Relaxed point defects in Zr5Ge3Zn (P63/mcm)

Each is one defect in a periodic cell, named by the atoms that it adds and removes. Nearby atoms may have rearranged, and its site needn't be the most stable one. Unless it was free, the lattice is the bulk crystal's, which may come from another functional.

One Zr vacancy (Ge18Zn6Zr29), relaxed in r2SCAN:
53
Lattice="8.2912 0 -5.7001 -4.1456 7.1804 -5.7001 4.1456 7.1804 5.7001" pbc="T T T"
Zn 5.133 7.18 -8.799
Ge -1.039 7.18 -7.269
Zr 1.943 7.18 -7.164
Ge 6.714 2.75 -7.109
Ge 6.714 11.611 -7.109
Zr 5.236 5.156 -6.955
Ge 7.253 7.18 -6.957
Zr 5.236 9.205 -6.955
Zr 4.177 2.385 -5.686
Zr 8.299 4.759 -5.677
Zr -0.015 4.878 -5.719
Zr -0.015 9.483 -5.719
Zr 8.299 9.601 -5.677
Zr 4.177 11.975 -5.686
Zn 4.139 7.18 -5.573
Zn -3.354 7.18 -5.544
Zr 7.192 1.839 -4.259
Ge 1.566 2.756 -4.348
Ge 1.086 7.18 -4.306
Ge 1.566 11.605 -4.348
Zr 7.192 12.521 -4.259
Ge 5.777 4.391 -4.213
Zr 3.033 5.149 -4.243
Zr 6.443 7.18 -4.184
Ge 9.308 7.18 -4.23
Zr 3.033 9.212 -4.243
Ge 5.777 9.97 -4.213
Zr 4.149 2.39 -2.843
Zr 8.329 4.757 -2.832
Zr -0.022 4.878 -2.832
Zn 4.111 7.18 -2.823
Zr -0.022 9.483 -2.832
Zr 8.329 9.603 -2.832
Zr 4.149 11.971 -2.843
Zr 1.104 2.064 -1.589
Zr 1.104 12.297 -1.589
Ge 6.7 2.739 -1.412
Ge 2.578 4.459 -1.407
Zr 5.312 5.22 -1.423
Zr 1.803 7.18 -1.437
Ge 7.394 7.18 -1.43
Zr 5.312 9.14 -1.423
Ge 2.578 9.901 -1.407
Ge 6.7 11.622 -1.412
Zr 10.323 7.18 -1.3
Zn 4.078 7.18 -0.003
Zr 6.429 7.18 1.329
Ge 1.569 2.584 1.434
Zr 2.992 5.128 1.437
Zr 2.992 9.233 1.437
Ge 1.569 11.776 1.434
Ge 9.26 7.18 1.457
Zn 4.16 7.18 2.758

One Zn vacancy (Ge18Zn5Zr30), relaxed in r2SCAN:
53
Lattice="8.2912 0 -5.7001 -4.1456 7.1804 -5.7001 4.1456 7.1804 5.7001" pbc="T T T"
Zn 4.146 7.18 -8.429
Ge 6.719 2.723 -7.131
Zr 5.304 5.173 -7.1
Ge -1.001 7.18 -7.131
Zr 1.828 7.18 -7.1
Zr 5.304 9.188 -7.1
Ge 6.719 11.637 -7.131
Zr 4.152 2.39 -5.7
Zr -0.006 4.79 -5.7
Zn 4.146 7.18 -5.705
Zr 7.198 1.893 -4.332
Ge 1.571 2.721 -4.269
Ge 5.745 4.411 -4.268
Zr 2.999 5.194 -4.255
Zr -1.96 7.18 -4.332
Ge 0.948 7.18 -4.268
Zr 6.439 7.18 -4.255
Ge 9.294 7.18 -4.269
Zr 2.999 9.167 -4.255
Ge 5.745 9.95 -4.268
Ge 1.571 11.639 -4.269
Zr 7.198 12.468 -4.332
Zr 4.146 2.39 -2.85
Zr -0.003 4.785 -2.85
Zr 8.294 4.785 -2.85
Zn 4.146 7.18 -2.85
Zr -0.003 9.576 -2.85
Zr 8.294 9.576 -2.85
Zr 4.146 11.971 -2.85
Zr 1.093 1.893 -1.368
Ge 6.72 2.721 -1.431
Ge 2.547 4.411 -1.432
Zr 5.292 5.194 -1.445
Ge -1.003 7.18 -1.431
Zr 1.852 7.18 -1.445
Ge 7.344 7.18 -1.432
Zr 10.251 7.18 -1.368
Zr 5.292 9.167 -1.445
Ge 2.547 9.95 -1.432
Ge 6.72 11.639 -1.431
Zr 1.093 12.468 -1.368
Zr 4.14 2.39 0
Zr 0 4.78 0
Zr 8.297 4.79 0
Zn 4.146 7.18 0.004
Zr 0 9.581 0
Ge 1.572 2.723 1.431
Zr 2.987 5.173 1.4
Zr 6.463 7.18 1.4
Ge 9.292 7.18 1.431
Zr 2.987 9.188 1.4
Ge 1.572 11.637 1.431
Zn 4.146 7.18 2.729

One Ge vacancy (Ge17Zn6Zr30), relaxed in r2SCAN:
53
Lattice="8.2912 0 -5.7001 -4.1456 7.1804 -5.7001 4.1456 7.1804 5.7001" pbc="T T T"
Zn 4.183 7.18 -8.589
Zr 1.805 7.18 -7.278
Ge 6.702 2.736 -7.132
Zr 5.295 5.216 -7.122
Ge -0.981 7.18 -7.059
Zr 5.295 9.145 -7.122
Ge 6.702 11.625 -7.132
Zr 4.139 2.407 -5.704
Zr 8.282 4.776 -5.702
Zn -4.087 7.18 -5.68
Zn 3.999 7.18 -5.697
Zr 8.282 9.585 -5.702
Zr 4.139 11.954 -5.704
Zr 7.148 1.987 -4.294
Ge 1.558 2.709 -4.281
Ge 5.71 4.463 -4.277
Zr 2.989 5.141 -4.275
Zr -1.767 7.18 -4.257
Zr 6.395 7.18 -4.32
Zr 2.989 9.219 -4.275
Ge 5.71 9.898 -4.277
Ge 1.558 11.652 -4.281
Zr 7.148 12.374 -4.294
Ge 9.247 7.18 -4.212
Zr 4.142 2.41 -2.851
Zr 8.282 4.771 -2.858
Zn 4.023 7.18 -2.869
Zr 8.282 9.59 -2.858
Zr 4.142 11.951 -2.851
Zr 0.003 4.772 -2.835
Zr 0.003 9.589 -2.835
Ge -0.97 7.18 -1.47
Zr 1.137 2.001 -1.432
Ge 6.718 2.711 -1.446
Ge 2.577 4.483 -1.409
Zr 5.314 5.221 -1.43
Ge 7.32 7.18 -1.444
Zr 10.182 7.18 -1.425
Zr 5.314 9.14 -1.43
Ge 2.577 9.878 -1.409
Ge 6.718 11.65 -1.446
Zr 1.137 12.359 -1.432
Zr 1.814 7.18 -1.287
Zr 4.146 2.418 -0.025
Zn 4.171 7.18 0.019
Zr 4.146 11.942 -0.025
Ge 1.585 2.718 1.421
Zr 2.979 5.211 1.431
Zr 6.475 7.18 1.447
Ge 9.289 7.18 1.351
Zr 2.979 9.15 1.431
Ge 1.585 11.642 1.421
Zn 4.171 7.18 2.847
